Relaxed structures from a DFT study of an O vacancy holding one H in amorphous In-Ga-Zn oxide (In:Ga:Zn = 1:1:2)

They can include metastable forms and reference structures, such as a clean host or a free molecule. Learned potentials proposed many of the starting structures, and made any amorphous part.

A periodic cell (Ga18HIn18O89Zn36, charge +1), relaxed in HSE06:
162
Lattice="12.801 0 0 0 12.801 0 0 0 12.801" pbc="T T T"
O 1.906 3.635 0.127
O 10.509 6.295 0.093
In 4.098 8.571 0.094
Zn 1.394 7.297 0.288
O 3.652 0.5 0.362
O 8.705 11.606 0.428
O 8.752 2.018 0.553
O 6.092 2.509 0.615
Zn 3.469 4.76 0.552
O 10.29 8.964 0.632
O 5.473 10.201 0.606
Zn 0.496 2.469 0.827
O 2.191 9.15 0.84
O 7.549 4.982 0.9
Zn 11.725 5.23 1.173
O 10.994 0.265 1.33
O 11.691 3.39 1.28
Zn 5.192 1.005 1.382
Ga 7.614 3.221 1.446
O 0.108 10.975 1.414
O 0.349 6.449 1.586
Zn 9.547 7.385 1.599
O 7.618 7.785 1.671
Ga 2.643 0.533 1.89
O 0.888 0.913 1.902
O 4.817 7.773 1.91
Zn 11.287 9.913 1.896
In 10.323 2.071 2.032
O 4.667 4.716 2.11
Zn 6.42 9.572 2.185
In 6.252 6.159 2.253
Zn 8.947 11.71 2.313
O 2.989 11.616 2.55
Ga 12.353 12.527 2.54
O 3.715 1.804 2.685
In 1.599 10.043 2.743
O 8.91 3.344 2.802
O 10.641 6.358 2.886
O 5.755 12.68 2.895
Ga 12.388 7.045 3.132
O 12.474 8.905 3.189
O 7.908 10.305 3.186
Ga 4.444 3.32 3.299
O 10.75 11.311 3.276
O 8.5 0.474 3.5
Ga 4.25 8.302 3.596
O 11.466 1.179 3.724
Ga 4.452 11.594 3.693
O 5.173 9.895 3.783
O 6.193 2.715 3.877
O 7.563 5.534 3.893
Ga 6.768 0.91 4.038
O 2.511 8.624 4.026
O 0.547 11.609 3.974
In 9.648 4.842 4.054
O 5.087 6.889 4.378
O 11.606 3.974 4.594
O 0.376 6.447 4.642
In 10.097 0.019 4.79
O 3.539 4.012 4.777
Ga 8.258 9.79 4.817
In 11.973 10.195 4.845
Ga 12.329 2.324 4.885
O 1.303 1.841 4.974
O 10.039 9.223 5.023
Zn 1.72 12.677 5.092
Zn 7.013 3.945 5.161
Zn 6.8 6.704 5.221
O 3.573 12.196 5.192
Zn 4.297 5.575 5.605
In 1.57 7.708 5.729
O 6.277 0.405 5.768
Ga 2.41 3.027 5.846
O 8.812 3.676 5.834
O 10.148 6.173 5.794
O 7.754 8.227 5.812
In 12.249 5.278 6.112
Ga 9.625 7.839 6.125
O 0.526 9.397 6.227
O 11.1 11.56 6.155
Zn 4.44 0.411 6.536
O 9.054 0.587 6.451
O 11.636 1.775 6.523
O 6.121 5.29 6.471
O 7.942 10.703 6.489
O 3.095 6.635 6.704
Zn 9.758 2.332 6.945
O 1.168 3.983 6.883
Ga 7.521 12.546 6.904
O 3.557 2.165 6.973
O 1.057 12.263 7.059
Zn 9.396 4.953 7.173
Zn 9.875 10.512 7.307
O 0.353 6.705 7.401
Zn 6.793 9.279 7.365
Zn 11.873 12.79 7.514
H 1.598 0.041 7.604
O 11.193 4.385 7.738
Zn 1.325 10.368 7.674
O 10.107 8.531 7.76
Zn 12.616 2.853 7.971
Zn 1.829 5.451 8.108
Zn 6.61 5.978 8.229
Zn 3.946 7.539 8.168
O 4.996 9.249 8.227
Zn 11.98 7.886 8.33
O 4.349 12.786 8.429
O 8.418 5.457 8.701
O 7.285 7.999 8.734
O 7.452 12.496 8.703
O 10.499 11.569 8.798
O 9.502 2.155 8.895
In 3.757 2.178 8.987
O 12.402 1.053 9.059
O 12.785 9.541 9.097
In 3.629 10.857 9.08
Zn 9.199 0.207 9.328
O 2.463 6.844 9.406
O 5.113 6.377 9.482
Zn 8.551 3.664 9.621
O 2.849 4.197 9.582
Zn 11.406 5.08 9.613
In 9.135 7.561 9.58
Zn 5.964 0.195 9.815
O 12.748 3.693 9.831
O 11.138 6.923 9.884
Ga 11.358 10.437 9.967
In 1.713 8.626 10.101
O 5.413 2.06 10.192
In 5.771 8.563 10.155
Zn 0.747 0.219 10.414
O 2.434 1.376 10.354
In 11.15 2.224 10.436
Ga 3.57 5.7 10.567
O 10.115 9.254 10.673
O 4.882 11.522 10.707
O 10.159 4.044 10.832
O 3.663 9.061 10.798
O 1.914 11.5 10.937
In 1.541 3.158 11.004
O 7.319 4.04 11.067
O 9.847 0.594 11.17
Zn 6.306 5.777 11.256
O 8.156 6.82 11.297
O 7.265 9.726 11.345
O 12.065 11.324 11.389
Zn 3.405 12.692 11.445
Ga 5.829 3.059 11.656
O 4.705 4.561 11.712
O 0.384 8.422 11.727
O 6.824 0.059 11.774
O 12.686 1.548 11.791
Zn 11.229 7.833 11.816
O 5.649 7.482 11.957
Ga 6.196 11.136 12.023
In 8.994 5.097 12.168
O 2.937 6.44 12.248
Zn 9.209 10.099 12.179
Zn 11.412 0.035 12.34
Ga 8.471 0.466 12.43
In 0.912 10.428 12.408
Zn 7.366 8.116 12.607

A periodic cell (Ga18HIn18O89Zn36, charge +1), relaxed in r2SCAN:
162
Lattice="12.801 0 0 0 12.801 0 0 0 12.801" pbc="T T T"
O 10.565 6.311 0.112
O 1.926 3.636 0.166
In 4.117 8.569 0.156
Zn 1.418 7.286 0.268
O 3.594 0.541 0.387
O 8.784 2.062 0.486
O 8.658 11.586 0.459
O 6.091 2.455 0.642
Zn 3.469 4.711 0.632
O 10.333 8.961 0.625
O 5.451 10.241 0.658
O 7.469 5.021 0.841
O 2.206 9.183 0.801
Zn 0.492 2.569 0.941
Zn 11.752 5.262 1.232
O 11.026 0.274 1.271
Zn 5.16 0.972 1.43
Ga 7.607 3.232 1.402
O 0.171 11.021 1.414
O 11.702 3.448 1.478
O 0.399 6.47 1.606
Zn 9.602 7.412 1.647
O 7.682 7.772 1.768
Zn 11.336 9.956 1.846
O 0.87 0.958 1.942
Ga 2.616 0.547 1.957
In 10.303 2.054 2.026
O 4.862 7.89 2.013
O 4.695 4.721 2.161
Zn 6.343 9.625 2.259
Zn 8.963 11.704 2.327
In 6.251 6.216 2.384
O 3.016 11.63 2.58
Ga 12.35 12.548 2.565
O 3.716 1.81 2.724
O 8.883 3.382 2.754
In 1.616 10.074 2.76
O 10.678 6.364 2.911
O 5.713 12.658 2.947
Ga 12.426 7.073 3.15
O 12.498 8.931 3.16
O 7.872 10.338 3.187
O 10.757 11.327 3.248
Ga 4.448 3.32 3.353
O 8.492 0.502 3.481
O 11.45 1.178 3.713
Ga 4.254 8.318 3.721
Ga 4.408 11.604 3.812
O 6.174 2.693 3.951
O 7.589 5.516 3.968
O 5.175 9.915 3.954
Ga 6.753 0.886 4.071
In 9.671 4.826 4.068
O 2.498 8.648 4.062
O 0.549 11.638 4.055
O 5.153 6.847 4.362
O 11.618 3.955 4.627
O 0.373 6.46 4.676
In 10.07 0.055 4.822
O 3.494 4.011 4.804
Ga 8.272 9.761 4.788
In 11.945 10.196 4.827
Ga 12.333 2.296 4.894
O 10.045 9.159 4.931
O 1.291 1.77 5.082
Zn 7.009 3.917 5.202
Zn 6.81 6.652 5.335
O 3.472 12.086 5.327
Zn 1.602 12.595 5.449
Zn 4.274 5.563 5.602
O 6.205 0.299 5.768
O 10.177 6.144 5.831
In 1.547 7.721 5.795
O 7.779 8.197 5.81
Ga 2.411 2.99 5.906
O 8.809 3.669 5.853
In 12.273 5.261 6.143
Ga 9.657 7.823 6.1
O 11.036 11.542 6.151
O 0.391 9.344 6.286
O 8.958 0.618 6.449
O 11.557 1.702 6.489
O 6.085 5.243 6.534
O 3.246 6.868 6.543
O 7.983 10.683 6.468
Zn 4.382 0.343 6.605
O 1.153 3.942 6.927
Ga 7.476 12.499 6.913
O 3.638 2.16 6.982
Zn 9.722 2.325 6.981
H 4.423 9.531 6.957
Zn 9.372 4.949 7.198
Zn 6.866 9.261 7.32
Zn 9.864 10.511 7.346
O 0.359 6.652 7.499
O 1.026 12.25 7.47
Zn 11.87 12.76 7.511
O 4.92 9.254 7.743
Zn 1.199 10.355 7.713
O 11.156 4.324 7.753
O 10.061 8.534 7.756
Zn 12.572 2.824 7.939
Zn 3.869 7.298 8.23
Zn 6.55 5.883 8.318
Zn 11.947 7.894 8.309
O 4.35 12.7 8.487
Zn 1.466 5.173 8.552
O 8.392 5.483 8.724
O 7.43 12.384 8.717
O 7.202 8.062 8.77
O 10.514 11.612 8.802
O 9.415 2.135 8.922
In 3.793 2.19 9.006
O 12.349 1.19 9.062
O 12.71 9.534 9.115
In 3.599 10.821 9.244
Zn 1.126 0.074 9.447
Zn 9.143 0.177 9.354
O 5.072 6.391 9.508
O 2.404 6.67 9.494
Zn 8.516 3.673 9.635
Zn 11.42 5.105 9.587
In 9.098 7.581 9.599
O 0.197 3.978 9.692
O 2.944 4.084 9.715
Zn 5.956 0.133 9.837
O 11.107 6.938 9.889
In 1.714 8.557 10.002
Ga 11.335 10.471 10
O 5.48 2.024 10.166
O 2.415 1.297 10.293
In 5.846 8.348 10.32
In 11.08 2.193 10.446
Ga 3.623 5.615 10.66
O 3.824 8.983 10.683
O 10.078 9.273 10.671
O 1.933 11.428 10.733
O 10.209 4.062 10.779
O 4.845 11.551 10.83
In 1.471 3.031 11.062
O 7.372 3.99 11.148
O 9.898 0.521 11.167
O 8.166 6.849 11.358
O 7.255 9.692 11.414
O 11.999 11.246 11.502
Zn 3.302 12.694 11.498
O 6.882 0.057 11.745
Ga 5.867 2.966 11.659
O 0.432 8.382 11.688
O 4.746 4.487 11.811
Zn 11.256 7.846 11.796
O 12.605 1.834 11.875
Zn 6.369 5.628 11.923
Ga 6.219 11.147 12.074
In 9.083 5.109 12.159
O 5.705 7.409 12.184
Zn 9.254 10.129 12.2
Zn 11.648 0.129 12.301
O 3.02 6.441 12.324
Ga 8.532 0.45 12.433
In 0.926 10.428 12.35
Zn 7.456 8.166 12.724

A periodic cell (Ga18HIn18O89Zn36, charge +1), relaxed in HSE06:
162
Lattice="12.801 0 0 0 12.801 0 0 0 12.801" pbc="T T T"
O 1.935 3.625 0.142
O 10.56 6.296 0.102
In 4.13 8.577 0.158
Zn 1.431 7.295 0.26
O 3.601 0.516 0.41
O 8.809 2.044 0.487
O 8.696 11.591 0.474
O 6.121 2.445 0.634
Zn 3.476 4.706 0.619
O 10.333 8.95 0.627
O 5.463 10.229 0.656
O 7.494 5.007 0.827
O 2.22 9.19 0.789
Zn 0.51 2.561 0.931
Zn 11.757 5.269 1.23
O 11.059 0.293 1.267
Zn 5.154 0.995 1.446
Ga 7.642 3.224 1.379
O 0.179 11.012 1.404
O 11.732 3.455 1.481
O 0.395 6.49 1.598
Zn 9.6 7.393 1.641
O 7.678 7.736 1.766
Zn 11.335 9.963 1.841
O 0.88 0.955 1.947
Ga 2.621 0.542 1.969
In 10.339 2.068 2.004
O 4.865 7.881 2.007
O 4.705 4.713 2.165
Zn 6.32 9.617 2.276
In 6.25 6.203 2.384
Zn 8.921 11.695 2.353
O 2.996 11.627 2.605
Ga 12.355 12.549 2.561
O 3.707 1.832 2.712
O 8.904 3.368 2.744
In 1.608 10.068 2.748
O 10.681 6.351 2.908
O 5.684 12.666 2.975
Ga 12.422 7.076 3.145
O 12.488 8.933 3.161
O 7.861 10.301 3.201
O 10.746 11.331 3.24
Ga 4.449 3.322 3.369
O 8.459 0.469 3.521
O 11.439 1.183 3.715
Ga 4.24 8.307 3.707
Ga 4.389 11.599 3.826
O 6.157 2.683 3.988
O 7.588 5.502 3.958
O 2.485 8.632 4.031
O 5.143 9.908 3.951
O 0.538 11.638 4.043
Ga 6.73 0.879 4.101
In 9.67 4.815 4.065
O 5.146 6.847 4.351
O 11.613 3.958 4.636
O 0.364 6.462 4.67
In 10.07 0.054 4.81
O 3.498 4.003 4.82
Ga 8.275 9.756 4.805
In 11.943 10.204 4.814
Ga 12.325 2.298 4.895
O 10.047 9.171 4.958
O 1.282 1.778 5.091
Zn 7.007 3.918 5.214
Zn 6.808 6.651 5.311
O 3.467 12.092 5.34
Zn 1.597 12.598 5.439
Zn 4.266 5.575 5.605
O 6.2 0.301 5.8
O 10.171 6.149 5.816
In 1.538 7.719 5.774
O 7.782 8.189 5.812
Ga 2.406 2.991 5.916
O 8.81 3.67 5.854
In 12.271 5.265 6.136
Ga 9.656 7.822 6.104
O 11.042 11.549 6.132
O 0.42 9.36 6.242
O 8.968 0.6 6.443
O 11.555 1.712 6.488
O 6.083 5.257 6.529
O 3.216 6.865 6.54
O 7.981 10.676 6.473
Zn 4.374 0.337 6.634
O 1.149 3.954 6.918
Ga 7.485 12.494 6.915
O 3.614 2.156 7.011
Zn 9.714 2.312 6.973
H 4.421 9.544 6.968
Zn 9.381 4.956 7.187
Zn 6.866 9.248 7.322
Zn 9.881 10.511 7.332
O 0.341 6.66 7.482
O 1.016 12.251 7.482
Zn 11.868 12.776 7.506
O 11.16 4.343 7.749
O 4.922 9.222 7.728
Zn 1.157 10.355 7.709
O 10.056 8.526 7.757
Zn 12.564 2.848 7.937
Zn 3.866 7.332 8.216
Zn 6.548 5.874 8.32
Zn 11.933 7.876 8.332
Zn 1.465 5.198 8.541
O 4.327 12.678 8.511
O 8.389 5.478 8.713
O 7.433 12.395 8.714
O 7.209 8.078 8.793
O 10.525 11.608 8.796
O 9.419 2.134 8.919
In 3.794 2.216 9.022
O 12.349 1.219 9.062
O 12.699 9.522 9.11
Zn 9.149 0.172 9.349
In 3.586 10.822 9.294
Zn 1.137 0.103 9.434
O 5.069 6.402 9.497
O 2.411 6.693 9.487
Zn 8.521 3.674 9.627
Zn 11.409 5.098 9.593
In 9.094 7.596 9.606
O 0.214 4.016 9.689
O 2.951 4.099 9.714
Zn 5.953 0.127 9.836
O 11.082 6.931 9.899
In 1.734 8.574 9.993
Ga 11.339 10.469 9.997
O 5.47 2.019 10.175
O 2.414 1.328 10.292
In 5.853 8.335 10.331
In 11.069 2.182 10.445
Ga 3.627 5.627 10.651
O 3.856 8.984 10.709
O 10.079 9.279 10.668
O 10.209 4.046 10.784
O 1.938 11.453 10.756
O 4.846 11.562 10.848
In 1.458 3.052 11.047
O 7.378 3.981 11.143
O 9.904 0.519 11.163
O 8.163 6.845 11.348
O 7.257 9.68 11.432
O 12.013 11.243 11.492
Zn 3.305 12.73 11.501
O 6.909 0.03 11.743
Ga 5.876 2.968 11.658
O 0.452 8.395 11.672
O 4.755 4.483 11.801
Zn 11.258 7.85 11.798
O 12.6 1.848 11.856
Zn 6.372 5.616 11.93
In 9.083 5.119 12.133
Ga 6.219 11.138 12.071
O 5.697 7.395 12.181
Zn 9.255 10.122 12.209
Zn 11.659 0.129 12.292
O 3.021 6.431 12.314
In 0.933 10.429 12.343
Ga 8.549 0.436 12.436
Zn 7.44 8.146 12.73

A periodic cell (Ga18HIn18O89Zn36, charge +1), relaxed in r2SCAN:
162
Lattice="12.801 0 0 0 12.801 0 0 0 12.801" pbc="T T T"
O 1.952 3.598 0.123
O 10.526 6.329 0.129
In 4.151 8.675 0.093
O 3.579 0.686 0.357
O 8.798 2.131 0.434
Zn 1.459 7.276 0.447
O 8.614 11.583 0.412
O 6.074 2.523 0.595
O 10.248 8.988 0.624
O 5.573 10.235 0.639
Zn 3.608 4.251 0.708
O 7.446 5.078 0.775
O 2.245 9.2 0.8
Zn 0.47 2.576 0.894
O 10.987 0.285 1.226
Zn 11.704 5.272 1.235
Ga 7.608 3.294 1.339
Zn 5.167 1.028 1.403
O 11.688 3.45 1.436
O 0.188 11.034 1.388
Zn 9.539 7.441 1.647
O 0.416 6.381 1.673
O 7.604 7.84 1.721
Zn 11.361 9.957 1.766
Ga 2.61 0.593 1.935
O 0.854 0.963 1.887
O 4.713 7.755 1.892
In 10.282 2.07 2.013
O 4.746 4.629 2.186
Zn 6.45 9.609 2.238
In 6.216 6.217 2.327
Zn 8.986 11.711 2.29
O 3.031 11.661 2.483
Ga 12.334 12.551 2.519
O 3.697 1.885 2.679
O 8.86 3.416 2.711
In 1.619 10.113 2.744
O 10.644 6.395 2.895
O 5.731 12.703 2.89
O 12.478 8.933 3.106
Ga 12.399 7.081 3.152
O 7.885 10.413 3.236
O 10.766 11.34 3.208
O 8.521 0.528 3.444
Ga 4.492 3.293 3.452
Ga 4.214 8.294 3.609
O 11.456 1.186 3.66
Ga 4.436 11.596 3.706
O 5.161 9.886 3.781
O 7.578 5.535 3.919
O 6.188 2.668 4.029
In 9.648 4.844 4.043
O 2.474 8.661 4.012
O 0.544 11.633 4.007
Ga 6.784 0.867 4.069
O 5.162 6.856 4.269
O 11.611 3.968 4.57
O 0.378 6.482 4.661
In 10.093 0.074 4.807
Ga 12.342 2.311 4.832
Ga 8.248 9.787 4.827
In 11.909 10.198 4.766
O 3.531 4.029 4.859
O 10.018 9.176 4.934
O 1.302 1.789 4.986
Zn 7.01 3.957 5.215
O 3.497 12.101 5.2
Zn 6.813 6.702 5.264
Zn 1.627 12.594 5.366
Zn 4.289 5.629 5.594
O 6.199 0.234 5.737
O 8.819 3.677 5.822
O 10.165 6.159 5.8
In 1.556 7.744 5.778
O 7.755 8.226 5.83
Ga 2.421 2.954 5.879
In 12.262 5.265 6.09
Ga 9.648 7.836 6.109
O 11.044 11.541 6.146
O 0.3 9.308 6.256
O 8.934 0.629 6.403
O 11.534 1.696 6.405
O 6.107 5.3 6.499
O 3.353 7.051 6.452
O 7.95 10.679 6.515
Zn 4.369 0.234 6.582
O 3.619 2.064 6.943
O 1.159 3.913 6.873
Ga 7.47 12.505 6.912
Zn 9.713 2.323 6.957
Zn 9.383 4.955 7.167
Zn 9.848 10.496 7.346
O 1.089 12.268 7.282
O 0.392 6.605 7.43
Zn 6.755 9.311 7.369
Zn 11.883 0.003 7.475
O 11.168 4.316 7.713
O 10.166 8.525 7.739
Zn 0.691 10.47 7.704
Zn 12.575 2.849 7.879
Zn 3.991 7.466 8.154
Zn 6.625 5.949 8.278
Zn 12.028 7.819 8.337
O 4.978 9.304 8.285
Zn 1.492 5.143 8.459
O 4.34 12.633 8.487
O 8.441 5.461 8.712
O 7.314 8.002 8.683
O 7.403 12.442 8.714
O 10.43 11.574 8.803
O 9.402 2.125 8.899
O 12.348 1.265 8.985
In 3.767 2.133 8.959
O 2.525 6.626 9.224
O 0.258 9.258 9.215
H 12.755 11.552 9.238
Zn 9.143 0.159 9.35
Zn 1.078 0.024 9.438
In 3.827 10.818 9.42
O 5.139 6.397 9.489
Zn 8.514 3.672 9.598
Zn 11.409 5.08 9.559
In 9.171 7.63 9.575
O 0.236 4.037 9.664
O 2.978 4.035 9.684
Zn 6.004 0.197 9.894
O 11.138 6.907 9.901
Ga 11.531 10.546 9.951
O 2.371 1.262 10.236
O 5.43 2.052 10.161
In 5.866 8.449 10.161
In 11.077 2.193 10.404
In 1.742 8.084 10.41
Ga 3.657 5.609 10.541
O 10.23 9.307 10.601
O 3.664 9.057 10.655
O 2.053 11.392 10.723
O 10.201 4.051 10.766
In 1.478 3.029 10.999
O 4.937 11.639 10.968
O 9.951 0.516 11.149
O 7.335 4.058 11.078
O 8.19 6.899 11.325
O 7.326 9.751 11.316
Zn 3.295 12.73 11.519
Ga 5.858 3.038 11.613
O 11.948 11.17 11.633
O 6.958 0.149 11.735
O 12.621 1.84 11.826
O 4.714 4.571 11.832
Zn 6.366 5.745 11.772
Zn 11.214 7.867 11.824
O 2.79 6.722 11.902
O 0.323 8.361 11.915
O 5.688 7.531 12.036
In 9.072 5.143 12.109
Zn 9.369 10.2 12.098
Ga 6.394 11.205 12.116
Zn 11.705 0.136 12.281
In 0.965 10.415 12.323
Ga 8.608 0.492 12.428
Zn 7.45 8.244 12.647

A periodic cell (Ga18HIn18O89Zn36, charge +1), relaxed in HSE06:
162
Lattice="12.801 0 0 0 12.801 0 0 0 12.801" pbc="T T T"
O 1.964 3.589 0.1
O 10.52 6.315 0.121
In 4.16 8.681 0.094
O 3.581 0.639 0.373
O 8.813 2.108 0.447
Zn 1.465 7.293 0.444
O 8.651 11.584 0.427
O 6.096 2.513 0.591
O 10.256 8.977 0.626
O 5.59 10.216 0.629
Zn 3.611 4.263 0.696
O 7.464 5.064 0.769
O 2.259 9.215 0.784
Zn 0.488 2.573 0.888
O 11.018 0.306 1.228
Zn 11.713 5.283 1.234
Ga 7.632 3.284 1.328
Zn 5.159 1.039 1.412
O 11.716 3.459 1.439
O 0.199 11.029 1.38
Zn 9.536 7.427 1.636
O 0.415 6.403 1.672
O 7.595 7.812 1.712
Zn 11.362 9.967 1.767
Ga 2.612 0.586 1.944
O 0.863 0.964 1.897
O 4.721 7.754 1.884
In 10.317 2.088 1.993
O 4.747 4.63 2.188
Zn 6.433 9.585 2.249
In 6.216 6.206 2.329
Zn 8.949 11.7 2.317
O 3.014 11.66 2.513
Ga 12.338 12.555 2.519
O 3.689 1.903 2.658
O 8.882 3.406 2.703
In 1.61 10.114 2.735
O 10.644 6.387 2.894
O 5.704 12.71 2.918
Ga 12.393 7.086 3.15
O 12.466 8.938 3.112
O 7.876 10.371 3.247
O 10.759 11.345 3.202
O 8.489 0.495 3.481
Ga 4.487 3.296 3.454
Ga 4.203 8.287 3.595
O 11.443 1.194 3.666
Ga 4.421 11.591 3.724
O 5.136 9.88 3.779
O 7.58 5.527 3.911
O 6.171 2.663 4.047
In 9.648 4.837 4.043
O 2.462 8.651 3.98
O 0.534 11.634 3.998
Ga 6.761 0.865 4.092
O 5.159 6.858 4.256
O 11.608 3.973 4.581
O 0.367 6.488 4.657
In 10.09 0.076 4.797
Ga 12.335 2.315 4.836
Ga 8.247 9.782 4.846
In 11.907 10.209 4.759
O 3.533 4.022 4.869
O 1.294 1.798 4.998
O 10.017 9.195 4.968
Zn 7.009 3.958 5.219
Zn 6.811 6.7 5.248
O 3.495 12.105 5.218
Zn 1.622 12.594 5.364
Zn 4.281 5.641 5.589
O 6.195 0.247 5.767
O 8.819 3.68 5.821
O 10.16 6.167 5.788
In 1.545 7.749 5.757
O 7.757 8.22 5.834
Ga 2.416 2.958 5.889
In 12.261 5.272 6.085
Ga 9.646 7.837 6.117
O 11.046 11.551 6.129
O 0.324 9.329 6.223
O 8.941 0.615 6.398
O 11.533 1.708 6.408
O 3.333 7.064 6.438
O 6.101 5.311 6.492
O 7.941 10.677 6.521
Zn 4.363 0.239 6.607
Zn 9.705 2.313 6.95
O 1.156 3.926 6.867
Ga 7.477 12.506 6.917
O 3.599 2.07 6.972
Zn 9.393 4.962 7.158
Zn 9.861 10.498 7.332
O 1.081 12.268 7.286
O 0.378 6.616 7.413
Zn 6.76 9.307 7.386
Zn 11.881 0.014 7.475
O 11.174 4.338 7.711
O 10.161 8.521 7.744
Zn 0.679 10.461 7.699
Zn 12.565 2.866 7.877
Zn 3.972 7.476 8.143
Zn 6.622 5.937 8.278
O 4.976 9.302 8.306
Zn 12.023 7.81 8.359
Zn 1.479 5.16 8.453
O 4.322 12.618 8.508
O 8.433 5.445 8.699
O 7.32 8.005 8.7
O 7.406 12.456 8.713
O 10.436 11.568 8.798
O 9.413 2.123 8.897
O 12.353 1.283 8.987
In 3.772 2.158 8.975
O 2.518 6.639 9.223
O 0.269 9.246 9.216
H 12.754 11.542 9.22
Zn 9.15 0.155 9.348
Zn 1.104 0.039 9.394
In 3.839 10.814 9.446
O 5.129 6.399 9.475
Zn 8.52 3.669 9.595
Zn 11.398 5.073 9.568
In 9.169 7.647 9.585
O 2.98 4.042 9.689
O 0.243 4.059 9.666
Zn 6.005 0.198 9.896
O 11.116 6.902 9.906
Ga 11.539 10.55 9.952
O 2.374 1.284 10.234
O 5.426 2.052 10.172
In 5.859 8.429 10.157
In 11.074 2.184 10.401
In 1.755 8.085 10.418
Ga 3.655 5.614 10.533
O 10.236 9.312 10.6
O 3.666 9.056 10.664
O 2.065 11.39 10.721
O 10.202 4.035 10.775
In 1.467 3.039 10.989
O 4.943 11.643 10.975
O 9.956 0.52 11.149
O 7.343 4.05 11.08
O 8.188 6.891 11.318
O 7.324 9.736 11.317
Zn 3.294 12.751 11.506
Ga 5.868 3.041 11.616
O 11.971 11.177 11.624
O 6.983 0.117 11.733
O 12.617 1.855 11.814
O 4.722 4.569 11.824
Zn 6.37 5.735 11.781
Zn 11.222 7.868 11.827
O 2.783 6.712 11.891
O 0.337 8.372 11.906
O 5.672 7.522 12.02
In 9.072 5.148 12.09
Zn 9.374 10.19 12.108
Ga 6.394 11.189 12.103
Zn 11.711 0.14 12.278
In 0.974 10.42 12.314
Ga 8.621 0.478 12.434
Zn 7.429 8.227 12.642
